Relaxed structures: P63/mmc MoS2(0001) on Pnma SnSe(100)

9 cells of MoS2(0001) on 4 of SnSe(100), with [2-1-10] along [001]; the film is strained by −0.3% and −3.2% in the plane and +1.5% along its normal. The learned potential PET-MAD placed the film on the substrate, for up to three pairs of terminations. DFT then relaxed up to 6 Å on each side of the interface, with the rest of the substrate held and the rest of the film rigid, and the same atoms of each slab alone.

The interface (36 Mo, 72 S, 32 Se and 32 Sn atoms), relaxed in r2SCAN+rVV10:
172
Lattice="0 9.2161 0 -8.2244 -4.6081 0 0 0 60.48" pbc="T T F"
Sn -5.156 -0.482 7.551
Sn -1.044 -0.482 7.551
Sn -5.156 4.126 7.551
Sn -1.044 4.126 7.551
Se -7.212 -2.338 7.856
Se -7.212 2.27 7.856
Se -3.1 2.27 7.856
Se -3.1 6.878 7.856
Se -5.158 -0.033 10.254
Se -1.046 -0.033 10.254
Se -5.158 4.575 10.254
Se -1.046 4.575 10.254
Sn -7.215 -2.798 10.556
Sn -7.215 1.81 10.556
Sn -3.103 1.81 10.556
Sn -3.103 6.418 10.556
Sn -5.14 -1.739 13.315
Sn -5.14 2.869 13.315
Sn -1.028 2.869 13.315
Sn -1.028 7.477 13.315
Se -7.196 0.089 13.651
Se -3.084 0.089 13.651
Se -7.196 4.697 13.651
Se -3.084 4.697 13.651
Se -5.14 -2.216 16.04
Se -5.14 2.393 16.04
Se -1.028 2.393 16.04
Se -1.028 7.001 16.04
Sn -7.196 0.565 16.376
Sn -3.084 0.565 16.376
Sn -7.196 5.173 16.376
Sn -3.084 5.173 16.376
Sn -5.14 -0.565 19.058
Sn -1.028 -0.565 19.058
Sn -5.14 4.043 19.058
Sn -1.028 4.043 19.058
Se -7.196 -2.393 19.394
Se -7.196 2.215 19.394
Se -3.084 2.216 19.394
Se -3.084 6.824 19.394
Se -5.14 -0.089 21.783
Se -1.028 -0.089 21.783
Se -5.14 4.52 21.783
Se -1.028 4.519 21.783
Sn -7.196 -2.869 22.119
Sn -7.196 1.739 22.119
Sn -3.084 1.739 22.119
Sn -3.084 6.347 22.119
Sn -5.134 -1.811 24.886
Sn -5.14 2.832 24.871
Sn -1.017 2.844 24.852
Sn -1.021 7.407 24.875
Se -3.075 0.045 25.108
Se -7.169 0.058 25.169
Se -7.202 4.665 25.166
Se -3.081 4.676 25.154
Se -5.129 -2.258 27.599
Se -5.131 2.395 27.58
Se -1.026 2.417 27.558
Se -1.027 6.953 27.585
Sn -3.068 0.532 27.785
Sn -7.178 0.511 27.862
Sn -7.221 5.132 27.853
Sn -3.078 5.084 27.86
S -5.998 -1.473 31.106
S -3.257 0.059 31.128
S -5.995 1.595 31.111
S -0.509 1.59 31.109
S -3.253 3.127 31.102
S -5.986 4.668 31.111
S -0.519 4.669 31.101
S -3.252 6.213 31.11
S -0.509 7.748 31.109
Mo -7.816 -1.475 32.678
Mo -5.078 0.06 32.688
Mo -7.816 1.597 32.679
Mo -2.329 1.597 32.687
Mo -5.068 3.131 32.684
Mo -7.808 4.669 32.686
Mo -2.334 4.668 32.679
Mo -5.072 6.209 32.683
Mo -2.326 7.742 32.69
S -6.001 -1.476 34.258
S -3.254 0.062 34.263
S -5.999 1.597 34.258
S -0.509 1.597 34.258
S -3.252 3.133 34.258
S -5.988 4.67 34.258
S -0.515 4.669 34.252
S -3.253 6.204 34.258
S -0.507 7.74 34.26
S -7.8 -1.475 37.379
S -5.058 0.061 37.379
S -7.8 1.597 37.379
S -2.317 1.597 37.379
S -5.058 3.133 37.379
S -7.8 4.669 37.379
S -2.317 4.669 37.379
S -5.058 6.205 37.379
S -2.317 7.741 37.379
Mo -5.98 -1.477 38.951
Mo -3.238 0.059 38.951
Mo -5.98 1.595 38.951
Mo -0.497 1.595 38.951
Mo -3.238 3.131 38.951
Mo -5.98 4.668 38.951
Mo -0.497 4.668 38.951
Mo -3.238 6.204 38.951
Mo -0.497 7.739 38.951
S -7.8 -1.476 40.523
S -5.059 0.06 40.523
S -7.8 1.596 40.523
S -2.317 1.596 40.523
S -5.059 3.132 40.523
S -7.8 4.668 40.523
S -2.317 4.668 40.523
S -5.059 6.204 40.523
S -2.317 7.74 40.523
S -5.974 -1.477 43.67
S -3.233 0.059 43.67
S -5.974 1.595 43.67
S -0.491 1.595 43.67
S -3.233 3.131 43.67
S -5.974 4.667 43.67
S -0.491 4.667 43.67
S -3.233 6.203 43.67
S -0.491 7.739 43.67
Mo -7.794 -1.477 45.242
Mo -5.053 0.059 45.242
Mo -7.794 1.595 45.242
Mo -2.311 1.595 45.242
Mo -5.053 3.131 45.242
Mo -7.794 4.668 45.242
Mo -2.311 4.668 45.242
Mo -5.053 6.203 45.242
Mo -2.311 7.739 45.242
S -5.974 -1.476 46.813
S -3.232 0.06 46.813
S -5.974 1.596 46.813
S -0.491 1.596 46.813
S -3.232 3.132 46.813
S -5.974 4.668 46.813
S -0.491 4.668 46.813
S -3.232 6.204 46.813
S -0.491 7.74 46.813
S -7.8 -1.47 49.861
S -5.059 0.067 49.861
S -7.8 1.603 49.861
S -2.317 1.603 49.861
S -5.059 3.139 49.861
S -7.8 4.675 49.861
S -2.317 4.675 49.861
S -5.059 6.211 49.861
S -2.317 7.747 49.861
Mo -5.981 -1.472 51.432
Mo -3.24 0.064 51.432
Mo -5.981 1.6 51.432
Mo -0.498 1.6 51.432
Mo -3.24 3.136 51.432
Mo -5.981 4.672 51.432
Mo -0.498 4.672 51.432
Mo -3.24 6.208 51.432
Mo -0.498 7.744 51.432
S -7.8 -1.471 53.004
S -5.059 0.065 53.004
S -7.8 1.601 53.004
S -2.317 1.601 53.004
S -5.059 3.137 53.004
S -7.8 4.673 53.004
S -2.317 4.673 53.004
S -5.059 6.209 53.004
S -2.317 7.745 53.004

The strained slab of P63/mmc MoS2(0001) alone (36 Mo and 72 S atoms), relaxed in r2SCAN+rVV10:
108
Lattice="0 9.2161 0 -8.2244 -4.6081 0 0 0 35.84" pbc="T T F"
S -5.991 -1.475 7.013
S -3.25 0.061 7.013
S -5.992 1.596 7.012
S -0.508 1.597 7.012
S -3.25 3.133 7.012
S -5.991 4.669 7.013
S -0.508 4.668 7.013
S -3.25 6.205 7.012
S -0.508 7.741 7.013
Mo -7.813 -1.476 8.584
Mo -5.071 0.06 8.584
Mo -7.812 1.596 8.584
Mo -2.329 1.596 8.583
Mo -5.071 3.132 8.583
Mo -7.812 4.668 8.583
Mo -2.329 4.668 8.583
Mo -5.071 6.204 8.583
Mo -2.329 7.74 8.583
S -5.993 -1.476 10.154
S -3.251 0.061 10.154
S -5.993 1.597 10.154
S -0.51 1.597 10.154
S -3.252 3.133 10.154
S -5.993 4.668 10.154
S -0.51 4.669 10.154
S -3.251 6.205 10.154
S -0.51 7.741 10.154
S -7.816 -1.473 13.204
S -5.074 0.063 13.204
S -7.816 1.599 13.204
S -2.333 1.6 13.204
S -5.074 3.135 13.204
S -7.816 4.671 13.204
S -2.333 4.671 13.204
S -5.074 6.208 13.204
S -2.333 7.744 13.204
Mo -5.996 -1.474 14.775
Mo -3.255 0.062 14.775
Mo -5.996 1.598 14.775
Mo -0.513 1.598 14.775
Mo -3.255 3.134 14.775
Mo -5.996 4.67 14.775
Mo -0.513 4.67 14.775
Mo -3.255 6.206 14.775
Mo -0.513 7.742 14.775
S -7.816 -1.474 16.347
S -5.075 0.062 16.347
S -7.816 1.598 16.347
S -2.333 1.598 16.347
S -5.075 3.134 16.347
S -7.816 4.67 16.347
S -2.333 4.67 16.347
S -5.075 6.206 16.347
S -2.333 7.742 16.347
S -5.99 -1.474 19.495
S -3.249 0.062 19.495
S -5.99 1.598 19.495
S -0.507 1.598 19.495
S -3.249 3.134 19.495
S -5.99 4.67 19.495
S -0.507 4.67 19.495
S -3.249 6.206 19.495
S -0.507 7.742 19.495
Mo -7.81 -1.474 21.066
Mo -5.069 0.062 21.066
Mo -7.81 1.598 21.066
Mo -2.327 1.598 21.066
Mo -5.069 3.134 21.066
Mo -7.81 4.67 21.066
Mo -2.327 4.67 21.066
Mo -5.069 6.206 21.066
Mo -2.327 7.742 21.066
S -5.99 -1.474 22.638
S -3.248 0.063 22.638
S -5.99 1.599 22.638
S -0.507 1.599 22.638
S -3.248 3.134 22.638
S -5.99 4.671 22.638
S -0.507 4.671 22.638
S -3.248 6.207 22.638
S -0.507 7.743 22.638
S -7.816 -1.467 25.685
S -5.075 0.069 25.685
S -7.816 1.605 25.685
S -2.333 1.605 25.685
S -5.075 3.141 25.685
S -7.816 4.677 25.685
S -2.333 4.677 25.685
S -5.075 6.213 25.685
S -2.333 7.749 25.685
Mo -5.997 -1.47 27.256
Mo -3.256 0.066 27.256
Mo -5.997 1.602 27.256
Mo -0.514 1.602 27.256
Mo -3.256 3.138 27.256
Mo -5.997 4.674 27.256
Mo -0.514 4.674 27.256
Mo -3.256 6.21 27.256
Mo -0.514 7.746 27.256
S -7.816 -1.469 28.828
S -5.075 0.067 28.828
S -7.816 1.603 28.828
S -2.333 1.603 28.828
S -5.075 3.139 28.828
S -7.816 4.675 28.828
S -2.333 4.675 28.828
S -5.075 6.211 28.828
S -2.333 7.747 28.828
